Relaxed structures: P42/m PdS(110) on Pm-3m SrTiO3(110)

1 cell of PdS(110) on 3 of SrTiO3(110), with [001] along [1-11]; the film is strained by +4.8% and +2.2% in the plane and −3.6% along its normal. The learned potential PET-MAD placed the film on the substrate, for up to three pairs of terminations. DFT then relaxed up to 6 Å on each side of the interface, with the rest of the substrate held and the rest of the film rigid, and the same atoms of each slab alone.

The interface (63 O, 40 Pd, 40 S, 21 Sr and 21 Ti atoms), relaxed in r2SCAN+rVV10:
185
Lattice="3.902 5.5182 0 -7.804 5.5182 0 0 0 56" pbc="T T F"
O -5.85 4.438 7.244
O -1.948 4.438 7.244
O 1.954 4.438 7.244
O 0.002 2.602 8.15
O -3.9 8.12 8.15
O 0.002 8.12 8.15
Sr 0.002 0.075 8.326
Ti -1.95 3.034 8.273
Ti 1.952 3.034 8.273
Sr -3.901 5.593 8.326
Sr 0.001 5.593 8.326
Ti -1.95 8.552 8.273
O -5.852 6.721 9.563
O -1.95 6.721 9.563
O 1.952 6.721 9.563
O -1.952 3.964 9.823
O 1.951 3.964 9.823
O -1.952 9.482 9.823
Ti -5.851 5.583 11.05
Ti -1.949 5.583 11.05
Ti 1.953 5.583 11.05
Sr -3.901 2.793 11.096
Sr 0.001 2.793 11.096
O -3.902 5.501 11.058
O 0 5.502 11.058
Sr -3.901 8.312 11.096
O -3.902 11.02 11.058
O -1.951 1.38 12.443
O -5.853 4.139 12.443
O -1.951 4.139 12.443
O 1.951 4.139 12.443
O -5.853 6.898 12.443
O -1.951 6.898 12.443
Sr 0 0 13.822
O -3.902 2.759 13.822
Ti -1.951 2.759 13.822
O 0 2.759 13.822
Ti 1.951 2.759 13.822
Sr -3.902 5.518 13.822
Sr 0 5.518 13.822
O -3.902 8.277 13.822
Ti -1.951 8.277 13.822
O -1.951 1.38 15.202
O -5.853 4.139 15.202
O -1.951 4.139 15.202
O 1.951 4.139 15.202
O -5.853 6.898 15.202
O -1.951 6.898 15.202
O 0 0 16.581
Sr -3.902 2.759 16.581
Sr 0 2.759 16.581
Ti -5.853 5.518 16.581
O -3.902 5.518 16.581
Ti -1.951 5.518 16.581
O 0 5.518 16.581
Ti 1.951 5.518 16.581
Sr -3.902 8.277 16.581
O -1.951 1.38 17.961
O -5.853 4.139 17.961
O -1.951 4.139 17.961
O 1.951 4.139 17.961
O -5.853 6.898 17.961
O -1.951 6.898 17.961
Sr 0 0 19.341
O -3.902 2.759 19.341
Ti -1.951 2.759 19.341
O 0 2.759 19.341
Ti 1.951 2.759 19.341
Sr -3.902 5.518 19.341
Sr 0 5.518 19.341
O -3.902 8.277 19.341
Ti -1.951 8.277 19.341
O -1.939 4.141 20.696
O -5.86 4.163 20.67
O 1.934 4.194 20.668
O -1.937 1.412 20.795
O -5.842 6.934 20.8
O -1.974 6.913 20.775
Sr 0.027 2.725 21.973
Ti 1.936 5.52 22.051
O 3.877 5.49 22.113
Ti -1.959 5.571 22.109
O 0.018 5.551 22.091
Sr -3.883 8.241 22.095
Sr -0.063 8.3 22.07
O -3.9 5.423 22.161
Ti -5.876 5.468 22.171
O 1.897 3.907 23.302
O -2.014 9.46 23.33
O -1.733 3.947 23.387
O -1.988 6.693 23.584
O -5.888 6.704 23.663
O 1.974 6.684 23.692
O -3.856 2.751 24.703
Ti -1.976 2.782 24.703
Ti 1.962 2.889 24.786
Sr -0.08 5.579 24.833
Sr 3.857 5.499 24.91
Sr -3.913 5.576 24.885
O -3.951 8.15 24.949
Ti -1.972 8.483 25.058
O 0.008 2.481 25.198
O 1.859 4.363 25.879
O -5.917 4.467 25.883
O -2.014 4.158 26.081
S -1.379 7.006 27.034
Pd 0.485 3.478 27.179
S -3.152 4.093 27.291
Pd 0.827 7.398 28.008
Pd -3.038 6.071 28.433
S -0.879 2.503 28.72
S 0.886 5.078 28.75
Pd -6.897 6.697 29.354
Pd -5.04 9.416 29.369
S -4.975 5.38 29.615
S -3.15 8.084 29.636
Pd -0.978 4.497 30.075
Pd -0.957 8.655 30.329
S -2.729 3.482 31.302
S -0.601 6.504 31.295
Pd -4.05 6.706 31.326
Pd 1.76 6.713 31.378
S 0.222 1.38 31.532
S 2.381 4.439 31.544
Pd -3.281 10.29 32.473
Pd 0.637 3.378 32.665
S -4.987 5.429 33.074
S -3.167 7.996 33.074
Pd -3.15 3.959 33.576
Pd -1.172 6.75 33.576
S -1.155 2.71 34.072
S 0.663 5.28 34.074
Pd -4.957 7.331 34.486
Pd 2.868 5.932 34.753
S -6.674 6.258 35.709
S -4.518 9.304 35.71
Pd -0.211 3.973 35.772
S -3.705 4.167 35.839
S -1.549 7.207 35.839
Pd -2.16 9.49 35.775
Pd 0.612 7.538 36.801
Pd -3.265 6.137 37.061
S -1.085 2.67 37.47
S 0.735 5.237 37.47
Pd 0.752 1.2 37.972
Pd 2.73 3.991 37.973
S -5.056 5.469 38.469
S -3.239 8.04 38.471
Pd -1.055 4.572 38.882
Pd -1.034 8.691 39.149
S -2.772 3.499 40.106
S -0.616 6.545 40.106
S 0.197 1.407 40.235
S 2.353 4.448 40.236
Pd -4.112 6.732 40.169
Pd 1.741 6.731 40.172
Pd -3.291 10.297 41.197
Pd 0.637 3.378 41.458
S -4.987 5.429 41.867
S -3.167 7.996 41.867
Pd -3.15 3.959 42.369
Pd -1.172 6.75 42.369
S -1.155 2.71 42.865
S 0.663 5.28 42.867
Pd -4.957 7.331 43.278
Pd 2.868 5.932 43.546
S -6.664 6.247 44.434
S -4.503 9.3 44.435
Pd -0.274 4.015 44.607
S -3.73 4.222 44.622
S -1.619 7.209 44.623
Pd -2.168 9.495 44.585
Pd 0.595 7.541 45.398
Pd -3.356 6.197 45.944
S -1.139 2.593 46.317
S 0.779 5.309 46.316
Pd 0.756 1.208 46.62
Pd 2.715 3.978 46.619
S -5.187 5.606 47.318
S -3.408 8.12 47.32
Pd -1.239 4.699 47.503
Pd -1.254 8.851 47.783
Pd 1.099 7.181 47.944
S -2.989 3.764 48.791
S -0.944 6.664 48.787

The strained slab of P42/m PdS(110) alone (40 Pd and 40 S atoms), relaxed in r2SCAN+rVV10:
80
Lattice="3.902 5.5182 0 -7.804 5.5182 0 0 0 35.84" pbc="T T F"
S -3.153 4.029 7.034
S -1.285 6.671 7.034
Pd -0.88 4.403 7.346
Pd 0.724 7.408 8.104
Pd -3.183 6.032 8.322
S -0.978 2.53 8.732
S 0.853 5.12 8.732
Pd -7.001 6.652 9.308
Pd -5.04 9.424 9.309
S -5.049 5.37 9.619
S -3.181 8.012 9.618
Pd -0.96 4.46 10.16
Pd -1.012 8.635 10.313
S -2.77 3.459 11.309
S -0.619 6.499 11.309
Pd -4.086 6.671 11.313
Pd 1.731 6.696 11.383
S 0.186 1.347 11.488
S 2.357 4.417 11.489
Pd -3.299 10.252 12.425
Pd 0.61 3.35 12.645
S -5.014 5.401 13.054
S -3.194 7.968 13.054
Pd -3.176 3.931 13.556
Pd -1.198 6.722 13.557
S -1.182 2.682 14.053
S 0.636 5.253 14.055
Pd -4.984 7.303 14.466
Pd 2.841 5.904 14.733
S -6.701 6.23 15.69
S -4.545 9.276 15.69
Pd -0.238 3.945 15.753
S -3.732 4.139 15.819
S -1.576 7.179 15.82
Pd -2.187 9.462 15.756
Pd 0.585 7.51 16.782
Pd -3.292 6.109 17.042
S -1.112 2.642 17.451
S 0.708 5.209 17.451
Pd 0.726 1.172 17.953
Pd 2.703 3.963 17.953
S -5.083 5.441 18.45
S -3.266 8.012 18.451
Pd -1.083 4.544 18.863
Pd -1.061 8.663 19.13
S -2.799 3.471 20.086
S -0.643 6.517 20.087
Pd -4.139 6.704 20.149
S 0.17 1.38 20.216
S 2.326 4.42 20.217
Pd 1.714 6.703 20.152
Pd -3.317 10.269 21.178
Pd 0.61 3.35 21.438
S -5.014 5.401 21.847
S -3.194 7.968 21.847
Pd -3.176 3.931 22.349
Pd -1.198 6.722 22.35
S -1.182 2.682 22.846
S 0.636 5.253 22.848
Pd -4.984 7.303 23.259
Pd 2.841 5.904 23.526
S -6.691 6.219 24.415
S -4.53 9.273 24.416
Pd -0.301 3.987 24.587
S -3.757 4.194 24.603
S -1.646 7.181 24.604
Pd -2.195 9.467 24.565
Pd 0.568 7.513 25.378
Pd -3.383 6.169 25.925
S -1.166 2.566 26.298
S 0.752 5.282 26.297
Pd 0.729 1.181 26.6
Pd 2.688 3.95 26.599
S -5.214 5.578 27.299
S -3.435 8.092 27.3
Pd -1.266 4.671 27.484
Pd -1.281 8.823 27.764
Pd 1.072 7.153 27.924
S -3.016 3.736 28.772
S -0.971 6.636 28.768
